Relaxed structures from a DFT study of cyclo[CH2CH2CH2CH2CH2CH2CHCH] adsorbed on Ru(0001)

They can include metastable forms and reference structures, such as a clean host or a free molecule. Learned potentials proposed many of the starting structures, and made any amorphous part.

A slab (C8H14Ru64), relaxed in rev-vdW-DF2 with the first 32 atoms held:
86
Lattice="10.8425 0 0 -5.4212 9.3898 0 0 0 25" pbc="T T F"
Ru 0 1.565 6
Ru 2.711 1.565 6
Ru 5.421 1.565 6
Ru 8.132 1.565 6
Ru -1.355 3.912 6
Ru 1.355 3.912 6
Ru 4.066 3.912 6
Ru 6.777 3.912 6
Ru -2.711 6.26 6
Ru 0 6.26 6
Ru 2.711 6.26 6
Ru 5.421 6.26 6
Ru -4.066 8.607 6
Ru -1.355 8.607 6
Ru 1.355 8.607 6
Ru 4.066 8.607 6
Ru 1.355 0.783 8.138
Ru 4.066 0.783 8.138
Ru 6.777 0.783 8.138
Ru 9.487 0.783 8.138
Ru 0 3.13 8.138
Ru 2.711 3.13 8.138
Ru 5.421 3.13 8.138
Ru 8.132 3.13 8.138
Ru -1.355 5.477 8.138
Ru 1.355 5.477 8.138
Ru 4.066 5.477 8.138
Ru 6.777 5.477 8.138
Ru -2.711 7.825 8.138
Ru 0 7.825 8.138
Ru 2.711 7.825 8.138
Ru 5.421 7.825 8.138
Ru 0.003 1.561 10.267
Ru 2.718 1.556 10.276
Ru 5.414 1.562 10.269
Ru 8.146 1.562 10.251
Ru -1.346 3.906 10.266
Ru 1.357 3.909 10.275
Ru 4.079 3.912 10.274
Ru 6.784 3.907 10.272
Ru 2.711 6.245 10.27
Ru -2.703 6.256 10.264
Ru 0.009 6.26 10.269
Ru 5.427 6.257 10.271
Ru -4.061 8.604 10.267
Ru -1.344 8.602 10.268
Ru 1.361 8.603 10.273
Ru 4.076 8.608 10.251
Ru 1.366 0.789 12.326
Ru 4.055 0.777 12.331
Ru 6.759 0.811 12.347
Ru 0.014 3.128 12.329
Ru 2.713 3.128 12.333
Ru 5.411 3.142 12.328
Ru 8.138 3.163 12.329
Ru -1.352 5.487 12.328
Ru 1.351 5.464 12.331
Ru 4.074 5.455 12.328
Ru 6.78 5.475 12.324
Ru -2.698 7.821 12.328
Ru -0.017 7.811 12.332
Ru 2.728 7.787 12.347
Ru 5.451 7.807 12.326
Ru 9.462 0.767 12.444
H 7.1 0.717 14.23
C 8.247 0.906 14.251
H 2.838 8.135 14.257
C 3.553 9.044 14.263
H 5.335 7.93 14.735
H 8.281 3.011 14.808
C 8.514 2.017 15.248
C 4.713 8.734 15.194
H -0.041 0.219 15.269
H 9.592 2.044 15.475
H 6.621 2.089 16.283
C 7.671 1.846 16.523
H 3.578 7.419 16.49
H 1.803 9.11 16.493
C 4.297 8.253 16.594
H 5.194 7.826 17.072
C 7.721 0.45 17.157
H 8.006 2.598 17.258
C 3.707 9.322 17.526
H 9.834 0.779 17.6
H 7.098 0.484 18.065
H 3.668 8.881 18.535

A slab (C8H14Ru64), relaxed in rev-vdW-DF2 with the first 32 atoms held:
86
Lattice="10.8425 0 0 -5.4212 9.3898 0 0 0 25" pbc="T T F"
Ru 0 1.565 6
Ru 2.711 1.565 6
Ru 5.421 1.565 6
Ru 8.132 1.565 6
Ru -1.355 3.912 6
Ru 1.355 3.912 6
Ru 4.066 3.912 6
Ru 6.777 3.912 6
Ru -2.711 6.26 6
Ru 0 6.26 6
Ru 2.711 6.26 6
Ru 5.421 6.26 6
Ru -4.066 8.607 6
Ru -1.355 8.607 6
Ru 1.355 8.607 6
Ru 4.066 8.607 6
Ru 1.355 0.783 8.138
Ru 4.066 0.783 8.138
Ru 6.777 0.783 8.138
Ru 9.487 0.783 8.138
Ru 0 3.13 8.138
Ru 2.711 3.13 8.138
Ru 5.421 3.13 8.138
Ru 8.132 3.13 8.138
Ru -1.355 5.477 8.138
Ru 1.355 5.477 8.138
Ru 4.066 5.477 8.138
Ru 6.777 5.477 8.138
Ru -2.711 7.825 8.138
Ru 0 7.825 8.138
Ru 2.711 7.825 8.138
Ru 5.421 7.825 8.138
Ru 0.006 1.559 10.277
Ru 2.72 1.561 10.272
Ru 5.428 1.56 10.264
Ru 8.136 1.562 10.269
Ru -1.35 3.905 10.265
Ru 1.366 3.911 10.253
Ru 4.065 3.913 10.267
Ru 6.784 3.909 10.264
Ru 0.018 6.249 10.27
Ru -2.71 6.254 10.273
Ru 2.718 6.251 10.252
Ru 5.429 6.253 10.272
Ru -4.055 8.6 10.275
Ru -1.352 8.611 10.27
Ru 1.366 8.607 10.263
Ru 4.074 8.604 10.278
Ru 1.364 0.769 12.332
Ru 4.059 0.801 12.331
Ru 6.784 0.807 12.325
Ru 9.489 0.782 12.33
Ru 0.006 3.095 12.32
Ru 2.725 3.129 12.325
Ru 5.421 3.13 12.333
Ru 8.115 3.112 12.325
Ru 4.074 5.465 12.326
Ru 6.757 5.474 12.331
Ru -2.726 7.834 12.329
Ru 2.743 7.835 12.321
Ru 5.437 7.824 12.332
Ru -1.37 5.452 12.354
Ru 0.013 7.85 12.351
Ru 1.298 5.511 12.453
C 0.809 6.654 14.244
H 0.056 7.548 14.222
C 0.094 5.389 14.271
H -1.055 5.548 14.259
H 0.024 3.307 14.799
H 2.644 7.686 14.796
C 0.4 4.257 15.238
C 1.893 7.001 15.245
H 1.491 4.124 15.326
H 2.451 6.086 15.503
H 0.997 8.704 16.222
H -1.32 4.614 16.506
H -0.754 7.002 16.46
C 1.31 7.68 16.495
C -0.239 4.415 16.628
H -0.162 3.439 17.134
C 0.119 6.954 17.135
H 2.119 7.789 17.237
C 0.374 5.487 17.542
H 1.46 5.305 17.637
H -0.173 7.533 18.025
H -0.041 5.323 18.549

A slab (C8H14Ru64), relaxed in rev-vdW-DF2 with the first 32 atoms held:
86
Lattice="10.8425 0 0 -5.4212 9.3898 0 0 0 25" pbc="T T F"
Ru 0 1.565 6
Ru 2.711 1.565 6
Ru 5.421 1.565 6
Ru 8.132 1.565 6
Ru -1.355 3.912 6
Ru 1.355 3.912 6
Ru 4.066 3.912 6
Ru 6.777 3.912 6
Ru -2.711 6.26 6
Ru 0 6.26 6
Ru 2.711 6.26 6
Ru 5.421 6.26 6
Ru -4.066 8.607 6
Ru -1.355 8.607 6
Ru 1.355 8.607 6
Ru 4.066 8.607 6
Ru 1.355 0.783 8.138
Ru 4.066 0.783 8.138
Ru 6.777 0.783 8.138
Ru 9.487 0.783 8.138
Ru 0 3.13 8.138
Ru 2.711 3.13 8.138
Ru 5.421 3.13 8.138
Ru 8.132 3.13 8.138
Ru -1.355 5.477 8.138
Ru 1.355 5.477 8.138
Ru 4.066 5.477 8.138
Ru 6.777 5.477 8.138
Ru -2.711 7.825 8.138
Ru 0 7.825 8.138
Ru 2.711 7.825 8.138
Ru 5.421 7.825 8.138
Ru -0.003 1.562 10.269
Ru 2.729 1.554 10.271
Ru 5.426 1.556 10.254
Ru 8.14 1.558 10.27
Ru -1.343 3.908 10.276
Ru 1.364 3.913 10.277
Ru 4.075 3.911 10.265
Ru 6.785 3.911 10.278
Ru -2.704 6.253 10.28
Ru 0.01 6.257 10.272
Ru 2.718 6.255 10.265
Ru 5.427 6.258 10.267
Ru -4.064 8.599 10.262
Ru -1.341 8.604 10.25
Ru 1.353 8.608 10.267
Ru 4.076 8.604 10.266
Ru 1.34 0.768 12.348
Ru 6.786 0.773 12.324
Ru 9.468 0.78 12.33
Ru -0.012 3.139 12.329
Ru 5.454 3.145 12.318
Ru 8.147 3.13 12.332
Ru -1.345 5.461 12.332
Ru 1.349 5.498 12.332
Ru 4.074 5.5 12.326
Ru 6.775 5.471 12.329
Ru -2.701 7.794 12.329
Ru 0.024 7.824 12.326
Ru 2.711 7.826 12.332
Ru 5.398 7.806 12.325
Ru 2.721 3.152 12.354
Ru 4.008 0.819 12.452
C 2.772 0.618 14.249
H 1.642 0.903 14.221
C 3.557 1.847 14.302
H 2.862 2.766 14.296
H -2.648 7.825 14.448
H 5.244 3.063 14.817
C -2.528 8.743 15.095
H 5.486 1.357 15.155
C 4.735 2.156 15.211
H -0.381 8.837 15.306
H -3.417 8.678 15.753
C -1.253 8.557 15.918
H -1.13 7.48 16.115
C 4.335 2.422 16.67
H 3.761 3.364 16.72
H 2.51 1.272 16.86
H 5.26 2.587 17.248
C 3.516 1.303 17.315
C -1.281 9.29 17.278
H -0.253 9.333 17.68
H -1.853 8.659 17.979
H 3.346 1.572 18.371

A slab (C8H14Ru64), relaxed in rev-vdW-DF2 with the first 32 atoms held:
86
Lattice="10.8425 0 0 -5.4212 9.3898 0 0 0 25" pbc="T T F"
Ru 0 1.565 6
Ru 2.711 1.565 6
Ru 5.421 1.565 6
Ru 8.132 1.565 6
Ru -1.355 3.912 6
Ru 1.355 3.912 6
Ru 4.066 3.912 6
Ru 6.777 3.912 6
Ru -2.711 6.26 6
Ru 0 6.26 6
Ru 2.711 6.26 6
Ru 5.421 6.26 6
Ru -4.066 8.607 6
Ru -1.355 8.607 6
Ru 1.355 8.607 6
Ru 4.066 8.607 6
Ru 1.355 0.783 8.138
Ru 4.066 0.783 8.138
Ru 6.777 0.783 8.138
Ru 9.487 0.783 8.138
Ru 0 3.13 8.138
Ru 2.711 3.13 8.138
Ru 5.421 3.13 8.138
Ru 8.132 3.13 8.138
Ru -1.355 5.477 8.138
Ru 1.355 5.477 8.138
Ru 4.066 5.477 8.138
Ru 6.777 5.477 8.138
Ru -2.711 7.825 8.138
Ru 0 7.825 8.138
Ru 2.711 7.825 8.138
Ru 5.421 7.825 8.138
Ru 0.008 1.558 10.272
Ru 2.709 1.561 10.27
Ru 5.44 1.555 10.27
Ru 8.138 1.556 10.253
Ru -1.347 3.91 10.277
Ru 1.367 3.906 10.275
Ru 4.072 3.914 10.274
Ru 6.786 3.911 10.266
Ru -2.706 6.257 10.269
Ru 0.007 6.254 10.278
Ru 2.72 6.256 10.272
Ru 5.428 6.255 10.265
Ru -4.058 8.604 10.264
Ru -1.35 8.598 10.263
Ru 1.366 8.605 10.252
Ru 4.065 8.607 10.267
Ru 1.336 0.779 12.331
Ru 9.495 0.771 12.325
Ru 0.016 3.129 12.332
Ru 2.696 3.139 12.329
Ru 8.165 3.142 12.319
Ru -1.354 5.476 12.33
Ru 1.365 5.463 12.332
Ru 4.059 5.497 12.332
Ru 6.784 5.5 12.326
Ru -2.729 7.806 12.325
Ru 0.007 7.792 12.322
Ru 2.727 7.824 12.325
Ru 5.421 7.825 12.333
Ru 4.05 0.758 12.35
Ru 5.435 3.154 12.355
Ru 6.719 0.816 12.451
C 5.482 0.654 14.239
H 4.333 0.864 14.223
C 6.227 1.901 14.28
H 5.523 2.82 14.27
H 7.994 2.994 14.823
H 0.082 7.927 14.754
C 7.362 2.184 15.249
C 0.303 8.913 15.22
H 8.025 1.305 15.318
H 1.375 8.879 15.474
H -1.617 8.823 16.202
H 4.413 1.792 16.487
C -0.572 9.054 16.476
H 6.198 3.468 16.551
C 6.912 2.629 16.651
C 4.893 1.044 17.144
H 7.798 3.041 17.161
H -0.261 8.282 17.201
C 6.297 1.544 17.548
H 6.995 0.69 17.618
H 4.252 0.993 18.038
H 6.242 1.963 18.566

A slab (C8H14Ru64), relaxed in rev-vdW-DF2 with the first 32 atoms held:
86
Lattice="10.8425 0 0 -5.4212 9.3898 0 0 0 25" pbc="T T F"
Ru 0 1.565 6
Ru 2.711 1.565 6
Ru 5.421 1.565 6
Ru 8.132 1.565 6
Ru -1.355 3.912 6
Ru 1.355 3.912 6
Ru 4.066 3.912 6
Ru 6.777 3.912 6
Ru -2.711 6.26 6
Ru 0 6.26 6
Ru 2.711 6.26 6
Ru 5.421 6.26 6
Ru -4.066 8.607 6
Ru -1.355 8.607 6
Ru 1.355 8.607 6
Ru 4.066 8.607 6
Ru 1.355 0.783 8.138
Ru 4.066 0.783 8.138
Ru 6.777 0.783 8.138
Ru 9.487 0.783 8.138
Ru 0 3.13 8.138
Ru 2.711 3.13 8.138
Ru 5.421 3.13 8.138
Ru 8.132 3.13 8.138
Ru -1.355 5.477 8.138
Ru 1.355 5.477 8.138
Ru 4.066 5.477 8.138
Ru 6.777 5.477 8.138
Ru -2.711 7.825 8.138
Ru 0 7.825 8.138
Ru 2.711 7.825 8.138
Ru 5.421 7.825 8.138
Ru 0.012 1.55 10.268
Ru 2.716 1.56 10.265
Ru 5.428 1.558 10.265
Ru 8.136 1.56 10.281
Ru -1.347 3.923 10.276
Ru 1.366 3.909 10.259
Ru 4.072 3.906 10.266
Ru 6.78 3.911 10.262
Ru -2.693 6.253 10.259
Ru 0.006 6.26 10.251
Ru 2.722 6.257 10.278
Ru 5.428 6.253 10.275
Ru -4.058 8.606 10.275
Ru -1.347 8.595 10.268
Ru 1.359 8.603 10.275
Ru 4.07 8.608 10.274
Ru 1.37 0.771 12.328
Ru 4.066 0.791 12.331
Ru 6.765 0.766 12.333
Ru 9.487 0.761 12.331
Ru 2.735 3.115 12.322
Ru 5.405 3.119 12.326
Ru 8.108 3.113 12.34
Ru 1.381 5.494 12.322
Ru 4.079 5.473 12.329
Ru 6.754 5.489 12.312
Ru -2.721 7.825 12.332
Ru 0.004 7.839 12.335
Ru 2.724 7.832 12.332
Ru 5.416 7.824 12.331
Ru 0.015 3.117 12.352
Ru -1.343 5.4 12.456
H -0.352 3.243 14.222
H 8.348 3.652 14.34
C -0.491 4.397 14.264
C -1.928 4.638 14.388
H 1.196 5.788 14.624
H -0.41 7.272 14.573
H -2.822 7.502 14.565
C 0.652 4.949 15.127
H 1.396 4.14 15.192
H 7.104 5.412 15.177
C -2.658 5.516 15.396
C -2.357 7.016 15.466
C -0.912 7.484 15.551
H -0.913 8.584 15.626
H -2.93 7.431 16.315
H -2.522 5.07 16.4
C 0.283 5.409 16.551
C -0.047 6.905 16.669
H 0.905 7.464 16.667
H -0.541 4.783 16.927
H 1.141 5.197 17.208
H -0.518 7.104 17.648
